Relaxed structures from a DFT study of the reaction Al (adatom) + Sb (top layer) → Al (top layer) + Sb (adatom) (incorporation of an adatom) on clean Si(001)-2×1, with its top layer of Sb

They can include metastable forms, forms that only their symmetry keeps from distorting, and reference structures, such as a clean host or a free molecule. Many lattices were held, and may come from another functional. Learned potentials proposed many of the starting structures, and made any amorphous part.

A slab (1 Al, 32 H, 16 Sb and 96 Si atoms, net moment 1 μB), relaxed in r2SCAN+rVV10 with the first 64 atoms held:
145
Lattice="15.3748 0 0 0 15.3748 0 0 0 25" pbc="T T F"
H 1.922 0.789 6
H 5.766 0.789 6
H 9.609 0.789 6
H 13.453 0.789 6
H 1.922 3.055 6
H 5.766 3.055 6
H 9.609 3.055 6
H 13.453 3.055 6
H 1.922 4.633 6
H 5.766 4.633 6
H 9.609 4.633 6
H 13.453 4.633 6
H 1.922 6.899 6
H 5.766 6.899 6
H 9.609 6.899 6
H 13.453 6.899 6
H 1.922 8.476 6
H 5.766 8.476 6
H 9.609 8.476 6
H 13.453 8.476 6
H 1.922 10.742 6
H 5.766 10.742 6
H 9.609 10.742 6
H 13.453 10.742 6
H 1.922 12.32 6
H 5.766 12.32 6
H 9.609 12.32 6
H 13.453 12.32 6
H 1.922 14.586 6
H 5.766 14.586 6
H 9.609 14.586 6
H 13.453 14.586 6
Si 1.922 1.922 6.968
Si 5.766 1.922 6.968
Si 9.609 1.922 6.968
Si 13.453 1.922 6.968
Si 1.922 5.766 6.968
Si 5.766 5.766 6.968
Si 9.609 5.766 6.968
Si 13.453 5.766 6.968
Si 1.922 9.609 6.968
Si 5.766 9.609 6.968
Si 9.609 9.609 6.968
Si 13.453 9.609 6.968
Si 1.922 13.453 6.968
Si 5.766 13.453 6.968
Si 9.609 13.453 6.968
Si 13.453 13.453 6.968
Si 0 1.922 8.327
Si 3.844 1.922 8.327
Si 7.687 1.922 8.327
Si 11.531 1.922 8.327
Si 0 5.766 8.327
Si 3.844 5.766 8.327
Si 7.687 5.766 8.327
Si 11.531 5.766 8.327
Si 0 9.609 8.327
Si 3.844 9.609 8.327
Si 7.687 9.609 8.327
Si 11.531 9.609 8.327
Si 0 13.453 8.327
Si 3.844 13.453 8.327
Si 7.687 13.453 8.327
Si 11.531 13.453 8.327
Si 3.855 0.005 9.674
Si 7.676 0.004 9.673
Si 3.87 3.841 9.68
Si 7.657 3.843 9.685
Si 11.56 3.843 9.681
Si 15.348 3.842 9.681
Si 3.858 7.684 9.677
Si 7.68 7.683 9.676
Si 11.537 7.691 9.699
Si 15.363 7.692 9.69
Si 3.869 11.533 9.677
Si 7.658 11.531 9.68
Si 11.557 11.532 9.68
Si 15.354 11.532 9.68
Si 11.541 15.37 9.693
Si 15.362 15.371 9.69
Si 5.766 0.046 11.048
Si 1.921 3.844 10.967
Si 9.612 3.84 10.966
Si 1.933 7.719 11.008
Si 9.592 7.714 11.028
Si 1.925 11.532 10.973
Si 9.609 11.536 10.968
Si 1.932 15.346 11.007
Si 9.596 15.345 11.012
Si 13.453 0.012 11.091
Si 5.758 3.838 11.109
Si 13.456 3.841 11.109
Si 5.773 7.643 11.052
Si 13.454 7.674 11.092
Si 5.759 11.534 11.094
Si 13.457 11.533 11.094
Si 1.926 1.919 12.29
Si 9.608 1.919 12.296
Si 9.596 5.749 12.309
Si 1.923 5.769 12.289
Si 5.767 9.549 12.404
Si 1.945 9.656 12.352
Si 9.579 9.673 12.364
Si 1.944 13.41 12.351
Si 9.585 13.406 12.356
Si 5.765 13.526 12.409
Si 5.767 1.922 12.507
Si 13.456 1.92 12.506
Si 5.76 5.754 12.494
Si 13.458 5.76 12.504
Si 13.46 9.596 12.463
Si 13.454 13.47 12.467
Si 0.11 1.919 13.739
Si 3.738 1.915 13.741
Si 7.797 1.912 13.749
Si 11.428 1.919 13.74
Si 0.11 5.768 13.74
Si 3.737 5.771 13.734
Si 11.44 5.768 13.744
Si 0.07 9.6 13.738
Si 3.84 9.619 13.734
Si 11.482 9.598 13.739
Si 7.69 13.447 13.746
Si 0.069 13.464 13.736
Si 3.835 13.451 13.737
Si 11.464 13.461 13.735
Si 7.754 5.712 13.765
Si 7.66 9.679 13.768
Al 8.633 7.715 14.726
Sb 0.447 3.843 15.427
Sb 3.403 3.846 15.425
Sb 11.103 3.841 15.433
Sb 0.458 7.691 15.432
Sb 3.411 7.703 15.418
Sb 0.442 11.532 15.392
Sb 4.259 11.536 15.422
Sb 11.096 11.53 15.391
Sb 0.445 15.371 15.432
Sb 3.402 15.361 15.428
Sb 8.136 15.357 15.428
Sb 11.093 15.369 15.432
Sb 8.145 3.814 15.462
Sb 11.234 7.69 15.47
Sb 7.242 11.571 15.469
Sb 13.456 11.567 16.966

A slab (1 Al, 32 H, 16 Sb and 96 Si atoms, net moment 1 μB), relaxed in r2SCAN+rVV10 with the first 64 atoms held:
145
Lattice="15.3748 0 0 0 15.3748 0 0 0 25" pbc="T T F"
H 1.922 0.789 6
H 5.766 0.789 6
H 9.609 0.789 6
H 13.453 0.789 6
H 1.922 3.055 6
H 5.766 3.055 6
H 9.609 3.055 6
H 13.453 3.055 6
H 1.922 4.633 6
H 5.766 4.633 6
H 9.609 4.633 6
H 13.453 4.633 6
H 1.922 6.899 6
H 5.766 6.899 6
H 9.609 6.899 6
H 13.453 6.899 6
H 1.922 8.476 6
H 5.766 8.476 6
H 9.609 8.476 6
H 13.453 8.476 6
H 1.922 10.742 6
H 5.766 10.742 6
H 9.609 10.742 6
H 13.453 10.742 6
H 1.922 12.32 6
H 5.766 12.32 6
H 9.609 12.32 6
H 13.453 12.32 6
H 1.922 14.586 6
H 5.766 14.586 6
H 9.609 14.586 6
H 13.453 14.586 6
Si 1.922 1.922 6.968
Si 5.766 1.922 6.968
Si 9.609 1.922 6.968
Si 13.453 1.922 6.968
Si 1.922 5.766 6.968
Si 5.766 5.766 6.968
Si 9.609 5.766 6.968
Si 13.453 5.766 6.968
Si 1.922 9.609 6.968
Si 5.766 9.609 6.968
Si 9.609 9.609 6.968
Si 13.453 9.609 6.968
Si 1.922 13.453 6.968
Si 5.766 13.453 6.968
Si 9.609 13.453 6.968
Si 13.453 13.453 6.968
Si 0 1.922 8.327
Si 3.844 1.922 8.327
Si 7.687 1.922 8.327
Si 11.531 1.922 8.327
Si 0 5.766 8.327
Si 3.844 5.766 8.327
Si 7.687 5.766 8.327
Si 11.531 5.766 8.327
Si 0 9.609 8.327
Si 3.844 9.609 8.327
Si 7.687 9.609 8.327
Si 11.531 9.609 8.327
Si 0 13.453 8.327
Si 3.844 13.453 8.327
Si 7.687 13.453 8.327
Si 11.531 13.453 8.327
Si 3.874 0 9.684
Si 7.662 0 9.682
Si 11.558 0 9.682
Si 15.344 0 9.684
Si 3.861 3.84 9.672
Si 7.677 3.838 9.671
Si 11.562 3.846 9.688
Si 15.332 3.847 9.69
Si 3.878 7.687 9.677
Si 7.673 7.687 9.679
Si 11.553 7.687 9.691
Si 15.338 7.687 9.687
Si 3.861 11.535 9.672
Si 7.676 11.536 9.67
Si 11.562 11.528 9.688
Si 15.332 11.528 9.691
Si 1.922 0 10.967
Si 9.61 0 10.97
Si 1.913 3.839 10.965
Si 9.617 3.851 10.973
Si 1.925 7.687 10.957
Si 9.609 7.688 10.988
Si 1.913 11.536 10.966
Si 9.616 11.524 10.973
Si 5.768 0 11.111
Si 13.451 0 11.115
Si 5.768 3.809 11.059
Si 13.447 3.863 11.144
Si 5.773 7.688 11.093
Si 13.449 7.687 11.13
Si 13.447 11.511 11.144
Si 5.768 11.565 11.059
Si 1.921 1.921 12.291
Si 9.612 1.924 12.285
Si 1.91 5.769 12.282
Si 9.598 5.76 12.306
Si 1.91 9.606 12.282
Si 9.597 9.616 12.306
Si 1.921 13.454 12.291
Si 9.612 13.451 12.285
Si 5.819 5.717 12.424
Si 5.819 9.658 12.425
Si 5.779 1.922 12.501
Si 13.445 1.923 12.516
Si 5.779 13.453 12.502
Si 13.445 13.452 12.516
Si 13.426 5.793 12.566
Si 13.426 9.581 12.566
Si 3.8 5.64 13.623
Si 3.8 9.734 13.624
Si 0.105 1.92 13.74
Si 3.746 1.917 13.73
Si 7.802 1.927 13.742
Si 11.417 1.926 13.747
Si 7.762 5.757 13.729
Si 7.762 9.619 13.731
Si 7.802 13.448 13.741
Si 11.417 13.448 13.747
Si 0.106 13.455 13.74
Si 3.747 13.458 13.731
Si 0.123 5.783 13.781
Si 11.379 5.817 13.805
Si 0.123 9.592 13.781
Si 11.378 9.557 13.805
Sb 3.626 7.687 15.133
Al 7.983 7.688 15.141
Sb 0.451 0 15.432
Sb 3.41 0 15.427
Sb 8.122 0 15.422
Sb 11.078 0 15.431
Sb 0.459 3.835 15.44
Sb 3.422 3.84 15.428
Sb 8.119 3.847 15.429
Sb 11.075 3.844 15.441
Sb 0.459 11.54 15.44
Sb 3.421 11.535 15.429
Sb 8.119 11.529 15.429
Sb 11.076 11.53 15.441
Sb 0.582 7.687 15.5
Sb 10.895 7.687 15.534
Sb 5.875 7.667 16.976
